Relaxed surfaces of PtPd2B (Pnma)

Miller indices refer to the conventional cell with roughly a = 5.5 Å, b = 7.7 Å, c = 4.9 Å. A slab's termination, or an adsorbate's site, needn't be the most stable one. Unless it was free, the lattice is the bulk crystal's, which may come from another functional.

A (010) slab (8 B, 16 Pd and 8 Pt atoms), relaxed in RPBE:
32
Lattice="4.985 0 0 0 5.5212 0 0 0 28.7108" pbc="T T F"
Pd 0.849 1.737 7.206
Pd 1.643 4.498 7.206
B 2.246 0.649 8.482
Pt 3.287 2.54 8.504
B 0.247 3.41 8.482
Pt 4.191 5.301 8.504
Pd 0.871 1.78 9.907
Pd 1.621 4.541 9.907
Pd 3.358 1.007 11.039
Pd 4.12 3.768 11.039
Pt 0.778 0.232 12.406
B 4.73 2.134 12.405
Pt 1.715 2.993 12.406
B 2.748 4.895 12.405
Pd 3.359 1 13.783
Pd 4.119 3.76 13.783
Pd 0.866 1.761 14.927
Pd 1.626 4.521 14.927
B 2.237 0.627 16.306
Pt 3.27 2.528 16.305
B 0.255 3.387 16.306
Pt 4.207 5.289 16.305
Pd 0.865 1.753 17.672
Pd 1.627 4.514 17.672
Pd 3.364 0.981 18.804
Pd 4.114 3.741 18.804
Pt 0.794 0.22 20.206
B 4.738 2.111 20.229
Pt 1.698 2.981 20.206
B 2.739 4.872 20.229
Pd 3.342 1.023 21.505
Pd 4.136 3.784 21.505

A (010) slab with H added as an adsorbate (16 B, 1 H, 32 Pd and 16 Pt atoms), relaxed in RPBE with the first 32 atoms held:
65
Lattice="4.985 5.5212 0 -4.985 5.5212 0 0 0 28.7108" pbc="T T F"
Pd 0.849 1.737 5.956
Pd -3.342 4.498 5.956
Pd 1.643 4.498 5.956
Pd 0.849 7.258 5.956
B 0.247 3.41 7.232
B -2.739 6.171 7.232
B 2.246 6.171 7.232
B 0.247 8.931 7.232
Pt -1.698 2.54 7.254
Pt -0.794 5.301 7.254
Pt 4.191 5.301 7.254
Pt -1.698 8.061 7.254
Pd 0.871 1.78 8.657
Pd -3.364 4.541 8.657
Pd 1.621 4.541 8.657
Pd 0.871 7.301 8.657
Pd -0.865 3.768 9.789
Pd -1.627 6.528 9.789
Pd 3.358 6.528 9.789
Pd -0.865 9.289 9.789
B -0.255 2.134 11.155
Pt 1.715 2.993 11.156
B -2.237 4.895 11.155
B 2.748 4.895 11.155
Pt -4.207 5.754 11.156
Pt 0.778 5.754 11.156
B -0.255 7.655 11.155
Pt 1.715 8.514 11.156
Pd -0.866 3.76 12.533
Pd -1.626 6.521 12.533
Pd 3.359 6.521 12.533
Pd -0.866 9.281 12.533
Pd 0.871 1.758 13.698
Pd -3.356 4.519 13.697
Pd 1.629 4.515 13.683
Pd 0.866 7.278 13.685
Pt -1.711 2.531 15.044
B 0.261 3.382 15.077
Pt -0.767 5.291 15.055
Pt 4.216 5.289 15.06
B -2.736 6.144 15.082
B 2.245 6.146 15.052
Pt -1.702 8.049 15.054
B 0.268 8.906 15.075
Pd 0.881 1.745 16.446
Pd 1.648 4.516 16.426
Pd 0.885 7.271 16.432
Pd -3.361 4.52 16.45
Pd -0.857 3.742 17.528
Pd -1.617 6.494 17.564
Pd 3.389 6.493 17.554
Pd -0.854 9.249 17.569
B -0.231 2.128 18.919
Pt 1.72 2.984 18.955
B -2.199 4.868 18.959
B 2.737 4.877 18.952
Pt 0.811 5.749 18.955
B -0.217 7.646 19.016
Pt 1.721 8.498 18.971
Pt -4.133 5.758 19.094
Pd -0.823 3.793 20.23
Pd -1.59 6.573 20.271
Pd 3.367 6.561 20.262
Pd -0.88 9.328 20.287
H 4.916 5.539 20.62

A (010) slab with H added as an adsorbate (16 B, 1 H, 32 Pd and 16 Pt atoms), relaxed in RPBE with the first 32 atoms held:
65
Lattice="4.985 5.5212 0 -4.985 5.5212 0 0 0 28.7108" pbc="T T F"
Pd 0.849 1.737 5.956
Pd -3.342 4.498 5.956
Pd 1.643 4.498 5.956
Pd 0.849 7.258 5.956
B 0.247 3.41 7.232
B -2.739 6.171 7.232
B 2.246 6.171 7.232
B 0.247 8.931 7.232
Pt -1.698 2.54 7.254
Pt -0.794 5.301 7.254
Pt 4.191 5.301 7.254
Pt -1.698 8.061 7.254
Pd 0.871 1.78 8.657
Pd -3.364 4.541 8.657
Pd 1.621 4.541 8.657
Pd 0.871 7.301 8.657
Pd -0.865 3.768 9.789
Pd -1.627 6.528 9.789
Pd 3.358 6.528 9.789
Pd -0.865 9.289 9.789
B -0.255 2.134 11.155
Pt 1.715 2.993 11.156
B -2.237 4.895 11.155
B 2.748 4.895 11.155
Pt -4.207 5.754 11.156
Pt 0.778 5.754 11.156
B -0.255 7.655 11.155
Pt 1.715 8.514 11.156
Pd -0.866 3.76 12.533
Pd -1.626 6.521 12.533
Pd 3.359 6.521 12.533
Pd -0.866 9.281 12.533
Pd 0.868 1.755 13.69
Pd -3.356 4.513 13.685
Pd 1.628 4.512 13.696
Pd 0.867 7.271 13.683
Pt -1.715 2.521 15.056
B 0.253 3.377 15.075
Pt -0.782 5.282 15.054
Pt 4.211 5.284 15.052
B -2.752 6.139 15.066
B 2.239 6.136 15.076
Pt -1.707 8.041 15.069
B 0.26 8.901 15.051
Pd 0.88 1.744 16.434
Pd -3.362 4.5 16.43
Pd 1.631 4.501 16.436
Pd 0.852 7.269 16.427
Pd 3.357 6.499 17.549
Pd -0.863 3.727 17.556
Pd -1.619 6.472 17.588
Pd -0.869 9.261 17.585
Pt 1.696 8.505 18.949
B -0.254 2.118 18.986
Pt 1.683 2.991 18.978
B -2.265 4.874 19.016
B 2.726 4.878 18.971
Pt -4.207 5.73 18.968
Pt 0.782 5.75 18.96
B -0.255 7.653 19.027
Pd 3.335 6.551 20.24
Pd -0.866 3.821 20.255
Pd -1.669 6.668 20.297
Pd -0.843 9.309 20.334
H -1.536 8.098 21.381

A (010) slab with S added as an adsorbate (16 B, 32 Pd, 16 Pt and 1 S atoms), relaxed in RPBE with the first 32 atoms held:
65
Lattice="4.985 5.5212 0 -4.985 5.5212 0 0 0 28.7108" pbc="T T F"
Pd 0.849 1.737 5.956
Pd -3.342 4.498 5.956
Pd 1.643 4.498 5.956
Pd 0.849 7.258 5.956
B 0.247 3.41 7.232
B -2.739 6.171 7.232
B 2.246 6.171 7.232
B 0.247 8.931 7.232
Pt -1.698 2.54 7.254
Pt -0.794 5.301 7.254
Pt 4.191 5.301 7.254
Pt -1.698 8.061 7.254
Pd 0.871 1.78 8.657
Pd -3.364 4.541 8.657
Pd 1.621 4.541 8.657
Pd 0.871 7.301 8.657
Pd -0.865 3.768 9.789
Pd -1.627 6.528 9.789
Pd 3.358 6.528 9.789
Pd -0.865 9.289 9.789
B -0.255 2.134 11.155
Pt 1.715 2.993 11.156
B -2.237 4.895 11.155
B 2.748 4.895 11.155
Pt -4.207 5.754 11.156
Pt 0.778 5.754 11.156
B -0.255 7.655 11.155
Pt 1.715 8.514 11.156
Pd -0.866 3.76 12.533
Pd -1.626 6.521 12.533
Pd 3.359 6.521 12.533
Pd -0.866 9.281 12.533
Pd 0.866 1.766 13.684
Pd -3.362 4.525 13.669
Pd 1.626 4.53 13.698
Pd 0.874 7.282 13.663
B 0.194 8.938 14.946
B 0.224 3.408 15.02
B -2.694 6.175 14.972
B 2.27 6.172 15.038
Pt -1.745 2.57 15.063
Pt -0.73 5.331 15.072
Pt 4.239 5.334 15.084
Pt -1.762 8.096 15.081
Pd 0.765 1.83 16.445
Pd -3.259 4.623 16.41
Pd 0.792 7.386 16.394
Pd 1.705 4.571 16.462
Pd -1.704 6.687 17.627
Pd -0.774 3.893 17.669
Pd 3.234 6.634 17.658
Pd -0.721 9.462 17.698
B -2.517 4.857 18.448
B 0.026 7.602 18.448
B -0.05 2.062 18.469
B 2.491 4.8 18.527
Pt 0.776 5.811 19.123
Pt 1.711 8.585 19.137
Pt 1.649 3.034 19.261
Pt -4.175 5.839 19.265
Pd -0.943 2.418 20.29
Pd -1.575 5.157 20.305
Pd 3.335 5.18 20.328
Pd -0.763 7.996 20.357
S -2.816 7.028 21.075

A (010) slab (16 B, 32 Pd and 16 Pt atoms), relaxed in RPBE with the first 32 atoms held:
64
Lattice="4.985 5.5212 0 -4.985 5.5212 0 0 0 28.7108" pbc="T T F"
Pd 0.849 1.737 5.956
Pd -3.342 4.498 5.956
Pd 1.643 4.498 5.956
Pd 0.849 7.258 5.956
B 0.247 3.41 7.232
B -2.739 6.171 7.232
B 2.246 6.171 7.232
B 0.247 8.931 7.232
Pt -1.698 2.54 7.254
Pt -0.794 5.301 7.254
Pt 4.191 5.301 7.254
Pt -1.698 8.061 7.254
Pd 0.871 1.78 8.657
Pd -3.364 4.541 8.657
Pd 1.621 4.541 8.657
Pd 0.871 7.301 8.657
Pd -0.865 3.768 9.789
Pd -1.627 6.528 9.789
Pd 3.358 6.528 9.789
Pd -0.865 9.289 9.789
B -0.255 2.134 11.155
Pt 1.715 2.993 11.156
B -2.237 4.895 11.155
B 2.748 4.895 11.155
Pt -4.207 5.754 11.156
Pt 0.778 5.754 11.156
B -0.255 7.655 11.155
Pt 1.715 8.514 11.156
Pd -0.866 3.76 12.533
Pd -1.626 6.521 12.533
Pd 3.359 6.521 12.533
Pd -0.866 9.281 12.533
Pd 0.871 1.747 13.684
Pd -3.357 4.505 13.683
Pd 1.628 4.505 13.683
Pd 0.87 7.268 13.685
B 0.234 3.387 15.028
B -2.706 6.147 15.015
B 2.28 6.147 15.011
B 0.236 8.909 15.035
Pt -1.731 2.543 15.073
Pt -0.741 5.305 15.074
Pt 4.245 5.305 15.074
Pt -1.731 8.065 15.072
Pd 0.827 1.794 16.43
Pd -3.284 4.556 16.429
Pd 1.701 4.557 16.43
Pd 0.827 7.314 16.432
Pd -0.776 3.808 17.646
Pd -0.776 9.329 17.647
Pd -1.678 6.568 17.65
Pd 3.308 6.569 17.65
B 0.041 2.036 18.512
B -2.489 4.796 18.514
B 2.493 4.797 18.511
B 0.036 7.557 18.515
Pt 1.798 2.948 19.115
Pt -4.249 5.708 19.113
Pt 0.734 5.708 19.113
Pt 1.797 8.469 19.113
Pd -0.805 2.363 20.325
Pd -1.646 5.123 20.329
Pd 3.338 5.126 20.325
Pd -0.804 7.887 20.33
